Computed properties of TlNa2AgO2 (I4/mmm)

TlNa2AgO2 was derived from CsNa2CuO2 (I4/mmm; itself a constructed crystal) by replacing Cu by Ag, then replacing Cs by Tl.

VASP relaxed the cell in PBEsol, with PBE PAW potentials (O, Na_pv, Ag, Tl_d), a 520 eV cutoff, Gaussian smearing of 0.1 eV. A copy was also relaxed with the machine-learned potential MACE-MPA-0, r2SCAN (VASP) and MS0 (VASP).

Computing times, on virtual CPUs of a shared Intel Xeon server
Method | k-points | One run
PBEsol (VASP) | 10×10×10 | 2.6 min on 1 CPU
r2SCAN (VASP) | 10×10×10 | 2.5 min on 4 CPUs
MS0 (VASP) | 10×10×10 | 2.5 min on 4 CPUs
HSE06 (VASP) | 10×10×10 | 80 min on 16 CPUs
MACE-MPA-0 | n/a | under 1 s on 1 CPU
One run is the wall time to compute the 6-atom cell from scratch, at fixed geometry with those k-points, plus any analysis of its bands, orbitals and charges, which differs between methods. HSE06 (VASP) takes its exact exchange from every second k-point along each axis.

A machine-learned potential finds that this structure, once disturbed, distorts and gains at least 13 meV per atom. MS0 is the first meta-GGA “made simple”. The density of states is a broadened average over interpolated bands, and can be 20% or more from the value at the Fermi level itself.

Property | Method and value
Formation energy (eV/atom) | PBEsol gives −0.818, MACE-MPA-0 gives −0.879, r2SCAN gives −0.932, MS0 gives −0.890
Volume per atom (Å³) | PBEsol gives 16.67, MACE-MPA-0 gives 17.78, r2SCAN gives 16.75, MS0 gives 16.70
Bulk modulus (GPa) | PBEsol gives 47, MACE-MPA-0 gives 38
Density of states at E_F (states/eV per atom) | PBEsol gives 0.05, r2SCAN gives 0.03, MS0 gives 0.04
Shear modulus (GPa) | PBEsol gives 18, MACE-MPA-0 gives 18
Debye temperature from elasticity (K) | PBEsol gives 220, MACE-MPA-0 gives 218
Highest phonon at Γ (cm⁻¹) | PBEsol gives 479, MACE-MPA-0 gives 431

It has no band gap in PBEsol. It has none in HSE06 either.

At 0 K, PBEsol finds it unstable, with imaginary vibration at the zone centre (down to 63i cm⁻¹).

The crystal is tetragonal (I4/mmm). Its primitive cell in fractional coordinates:
a, b, c = 5.701, 5.701, 5.701 Å; α, β, γ = 132.09°, 132.09°, 70.08°
O 0.2857 0.2857 0
O 0.7143 0.7143 0
Na 0.75 0.25 0.5
Na 0.25 0.75 0.5
Ag 0.5 0.5 0
Tl 0 0 0